Relaxed structures: Pm-3m YB6(111) on Immm V3B4(001)

3 cells of YB6(111) on 10 of V3B4(001), with [10-1] along [100]; the film is strained by +2.7% and +0.6% in the plane and −1.6% along its normal. The learned potential PET-MAD placed the film on the substrate, for up to three pairs of terminations. DFT then relaxed up to 6 Å on each side of the interface, with the rest of the substrate held and the rest of the film rigid, and the same atoms of each slab alone.

The interface (170 B, 60 V and 15 Y atoms), relaxed in r2SCAN+rVV10:
245
Lattice="-5.9343 0 0 -2.9671 -15.1093 0 0 0 36" pbc="T T F"
V -5.933 -13.6 6.551
V -2.966 -13.6 6.551
V -5.933 -10.578 6.551
V -2.966 -10.578 6.551
V -5.933 -7.556 6.551
V -2.966 -7.556 6.551
V -5.933 -4.535 6.551
V -2.966 -4.535 6.551
V -5.933 -1.513 6.551
V -2.966 -1.513 6.551
B -7.416 -12.093 7.07
B -4.449 -12.093 7.07
B -7.416 -9.071 7.07
B -4.449 -9.071 7.07
B -4.449 -6.049 7.07
B -1.482 -6.049 7.07
B -4.449 -3.027 7.07
B -1.482 -3.027 7.07
B -4.449 -0.005 7.07
B -1.482 -0.005 7.07
B -5.934 -12.089 8.037
B -2.967 -12.089 8.037
B -5.934 -9.067 8.037
B -2.967 -9.067 8.037
B -5.934 -6.045 8.037
B -2.967 -6.045 8.037
B -5.934 -3.023 8.037
B -2.967 -3.023 8.037
B -2.967 -0.001 8.037
B 0 -0.001 8.037
V -7.418 -13.599 8.936
V -4.451 -13.599 8.936
V -7.418 -10.577 8.936
V -4.451 -10.577 8.936
V -4.451 -7.555 8.936
V -1.484 -7.555 8.936
V -4.451 -4.533 8.936
V -1.484 -4.533 8.936
V -4.451 -1.512 8.936
V -1.484 -1.512 8.936
B -5.935 -12.089 9.767
B -2.968 -12.089 9.767
B -5.935 -9.067 9.767
B -2.968 -9.067 9.767
B -5.935 -6.045 9.767
B -2.968 -6.045 9.767
B -5.935 -3.023 9.767
B -2.968 -3.023 9.767
B -2.968 -0.001 9.767
B -0.001 -0.001 9.767
B -7.418 -12.087 10.7
B -4.451 -12.087 10.7
B -7.418 -9.066 10.7
B -4.451 -9.066 10.7
B -4.451 -6.044 10.7
B -1.484 -6.044 10.7
B -4.451 -3.022 10.7
B -1.484 -3.022 10.7
B -4.451 0 10.7
B -1.484 0 10.7
V -5.934 -13.598 11.37
V -2.967 -13.598 11.37
V -5.934 -10.576 11.37
V -2.967 -10.576 11.37
V -5.934 -7.555 11.37
V -2.967 -7.555 11.37
V -5.934 -4.533 11.37
V -2.967 -4.533 11.37
V -5.934 -1.511 11.37
V -2.967 -1.511 11.37
V -7.418 -12.087 13.009
V -4.451 -12.087 13.009
V -7.418 -9.066 13.009
V -4.451 -9.066 13.009
V -4.451 -6.044 13.009
V -1.484 -6.044 13.009
V -4.451 -3.022 13.009
V -1.484 -3.022 13.009
V -4.451 0 13.009
V -1.484 0 13.009
B -5.932 -13.598 13.686
B -2.966 -13.594 13.688
B -5.937 -10.58 13.677
B -2.97 -10.579 13.68
B -2.971 -7.551 13.691
B -5.938 -7.55 13.695
B -5.937 -4.539 13.674
B -2.964 -4.541 13.679
B -5.935 -1.506 13.661
B -2.962 -1.506 13.658
B -7.413 -13.598 14.63
B -4.448 -13.597 14.635
B -7.422 -10.584 14.606
B -4.454 -10.587 14.606
B -4.453 -7.546 14.632
B -1.493 -7.547 14.635
B -4.453 -4.543 14.603
B -1.48 -4.54 14.617
B -4.444 -1.5 14.576
B -1.481 -1.503 14.59
V -5.935 -3.015 15.446
V -2.954 -3.023 15.435
V -8.894 -15.097 15.455
V -5.92 -15.099 15.478
V -5.94 -12.105 15.48
V -2.965 -12.107 15.483
V -5.949 -9.062 15.477
V -2.977 -9.055 15.478
V -2.969 -6.054 15.481
V -5.946 -6.043 15.491
B -7.44 -10.602 16.327
B -4.457 -10.614 16.325
B -4.468 -4.546 16.324
B -4.415 -1.479 16.266
B -1.486 -1.498 16.306
B -7.39 -13.611 16.382
B -4.458 -13.605 16.395
B -4.455 -7.526 16.392
B -1.509 -7.534 16.403
B -1.454 -4.535 16.361
B -5.915 -1.503 17.106
B -5.97 -10.649 17.206
B -2.969 -10.582 17.229
B -2.959 -4.511 17.169
B -2.944 -1.494 17.21
B -2.961 -13.628 17.282
B -5.959 -7.516 17.27
B -5.925 -4.492 17.294
B -5.915 -13.603 17.371
B -2.983 -7.575 17.369
V -4.512 -9.122 17.831
V -4.398 -2.964 17.759
V -7.369 -9.119 17.887
V -4.469 -0.075 17.948
V -7.469 -12.098 17.986
V -4.426 -12.012 17.981
V -4.429 -5.983 18.013
V -1.5 -2.953 18.014
V -1.388 -0.079 17.999
V -1.57 -5.961 18.075
B -5.804 -1.638 18.78
B -3.061 -4.261 18.891
B -2.917 -13.761 19.07
B -6.167 -10.621 19.069
B -4.612 -10.305 19.669
B -5.708 -9.041 19.668
B -3.229 -5.627 19.844
B -5.553 -0.299 19.845
B -1.731 -4.763 19.95
B -1.183 -1.553 19.855
Y -5.672 -13.459 20.196
B -2.632 -12.563 20.206
B -7.564 -11.134 20.192
B -2.191 -3.042 20.208
Y -2.886 -8.186 20.256
Y -5.339 -3.59 20.325
B -3.41 -11.027 20.443
B -6.428 -5.978 20.386
B -5.723 -7.635 20.5
B -4.636 -6.167 20.53
B -4.047 -0.747 20.539
B -3.465 -2.14 21.505
B -1.651 -1.975 21.552
B -7.548 -12.155 21.724
B -2.74 -0.566 21.677
B -3.367 -12.134 21.77
B -2.416 -10.613 21.782
B -4.808 -7.171 21.938
B -6.555 -7.013 21.872
B -5.577 -5.613 21.927
Y -5.506 -9.954 22.369
Y -2.541 -4.815 22.433
Y -8.551 -14.86 22.511
B -5.537 -14.38 22.746
B -6.379 -12.803 22.701
B -4.61 -12.797 22.713
B -4.591 -2.722 22.695
B -6.431 -2.638 22.685
B -2.541 -9.287 22.773
B -3.551 -7.801 22.817
B -1.8 -7.701 22.76
B -5.554 -4.213 22.798
B -5.518 -12.261 24.142
B -5.522 -2.142 24.111
B -6.417 -13.768 24.161
B -4.654 -13.797 24.156
B -3.439 -8.79 24.209
B -7.629 -8.722 24.18
B -2.622 -7.238 24.201
B -4.655 -3.665 24.171
B -6.437 -3.646 24.16
Y -2.574 -11.581 24.646
Y -5.541 -6.544 24.646
Y -2.574 -1.508 24.646
B -7.633 -14.419 25.082
B -3.452 -14.419 25.078
B -5.541 -10.893 25.086
B -6.42 -9.383 25.078
B -4.666 -9.383 25.082
B -2.574 -5.857 25.086
B -3.452 -4.346 25.078
B -1.699 -4.346 25.082
B -5.541 -0.821 25.086
B -8.516 -13.898 26.492
B -6.437 -10.395 26.488
B -4.655 -10.39 26.493
B -5.549 -8.862 26.492
B -3.47 -5.359 26.488
B -1.688 -5.354 26.493
B -2.582 -3.825 26.492
B -4.655 -0.317 26.493
B -0.503 -0.323 26.488
Y -5.483 -13.324 26.879
Y -2.516 -8.287 26.879
Y -5.483 -3.251 26.879
B -2.583 -12.543 27.413
B -7.642 -11.046 27.394
B -3.448 -11.039 27.399
B -5.55 -7.506 27.413
B -6.415 -6.003 27.399
B -4.675 -6.01 27.394
B -2.583 -2.47 27.413
B -3.448 -0.967 27.399
B -1.708 -0.973 27.394
B -7.648 -12.027 28.861
B -3.437 -12.02 28.866
B -2.572 -10.529 28.857
B -6.404 -6.983 28.866
B -4.681 -6.99 28.861
B -5.539 -5.493 28.857
B -1.714 -1.954 28.861
B -3.437 -1.947 28.866
B -2.571 -0.457 28.857
Y -8.527 -14.982 28.979
Y -5.56 -9.946 28.979
Y -2.593 -4.909 28.979
B -5.532 -14.102 29.532
B -6.343 -12.711 29.526
B -4.734 -12.705 29.541
B -2.565 -9.066 29.532
B -3.376 -7.674 29.526
B -1.767 -7.669 29.541
B -5.532 -4.029 29.532
B -6.343 -2.638 29.526
B -4.734 -2.633 29.541

The strained slab of Pm-3m YB6(111) alone (90 B and 15 Y atoms), relaxed in r2SCAN+rVV10:
105
Lattice="-5.9343 0 0 -2.9671 -15.1093 0 0 0 23.04" pbc="T T F"
B -6.448 -10.492 6.546
B -3.433 -5.46 6.543
B -4.71 -0.409 6.546
B -8.502 -14.136 6.596
B -4.848 -10.518 6.563
B -5.644 -9.097 6.594
B -1.833 -5.48 6.562
B -2.629 -4.061 6.591
B -0.374 -0.461 6.561
Y -5.788 -13.201 7.122
Y -2.476 -8.176 7.126
Y -5.429 -3.126 7.124
B -2.655 -12.682 7.311
B -7.747 -11.163 7.253
B -3.535 -11.172 7.267
B -5.588 -7.643 7.31
B -6.453 -6.122 7.27
B -4.731 -6.137 7.25
B -2.571 -2.609 7.309
B -3.413 -1.09 7.251
B -1.691 -1.102 7.266
B -7.705 -12.123 8.742
B -3.527 -12.133 8.731
B -2.646 -10.619 8.701
B -6.45 -7.089 8.746
B -4.694 -7.093 8.724
B -5.569 -5.582 8.701
B -3.46 -2.051 8.734
B -1.703 -2.059 8.736
B -2.587 -0.546 8.7
Y -8.627 -14.949 9.302
Y -5.5 -9.912 9.299
Y -2.539 -4.877 9.296
B -5.593 -14.301 9.639
B -4.725 -12.772 9.646
B -2.616 -9.265 9.639
B -3.487 -7.732 9.645
B -5.559 -4.228 9.639
B -6.487 -12.771 9.657
B -1.725 -7.738 9.657
B -6.437 -2.701 9.65
B -4.675 -2.696 9.652
B -6.462 -13.79 11.07
B -4.708 -13.787 11.064
B -5.586 -12.273 11.072
B -1.734 -8.756 11.067
B -3.489 -8.747 11.068
B -2.607 -7.237 11.072
B -6.445 -3.716 11.068
B -4.691 -3.714 11.066
B -5.568 -2.2 11.072
Y -2.608 -11.595 11.529
Y -5.576 -6.559 11.529
Y -2.608 -1.522 11.529
B -7.668 -14.433 11.964
B -3.487 -14.434 11.961
B -5.576 -10.908 11.969
B -6.454 -9.398 11.961
B -4.7 -9.397 11.964
B -2.609 -5.872 11.969
B -3.487 -4.361 11.961
B -1.733 -4.361 11.964
B -5.576 -0.835 11.969
B -8.55 -13.913 13.374
B -6.471 -10.41 13.37
B -4.689 -10.405 13.375
B -5.583 -8.876 13.374
B -3.504 -5.373 13.37
B -1.722 -5.368 13.375
B -2.616 -3.84 13.374
B -4.689 -0.332 13.375
B -0.537 -0.337 13.37
Y -5.517 -13.338 13.761
Y -2.55 -8.302 13.761
Y -5.517 -3.265 13.761
B -2.617 -12.557 14.296
B -7.676 -11.06 14.277
B -3.482 -11.054 14.281
B -5.584 -7.521 14.296
B -6.449 -6.018 14.281
B -4.709 -6.024 14.277
B -2.617 -2.484 14.296
B -3.482 -0.981 14.281
B -1.742 -0.988 14.277
B -7.682 -12.041 15.743
B -3.471 -12.034 15.748
B -2.606 -10.544 15.74
B -6.438 -6.998 15.748
B -4.715 -7.005 15.743
B -5.573 -5.507 15.74
B -3.471 -1.961 15.748
B -1.748 -1.968 15.743
B -2.606 -0.471 15.74
Y -8.561 -14.997 15.861
Y -5.594 -9.96 15.861
Y -2.627 -4.924 15.861
B -5.566 -14.117 16.414
B -6.377 -12.725 16.408
B -4.769 -12.72 16.424
B -2.599 -9.08 16.414
B -3.41 -7.689 16.408
B -1.801 -7.684 16.424
B -5.566 -4.044 16.414
B -6.377 -2.652 16.408
B -4.769 -2.647 16.424
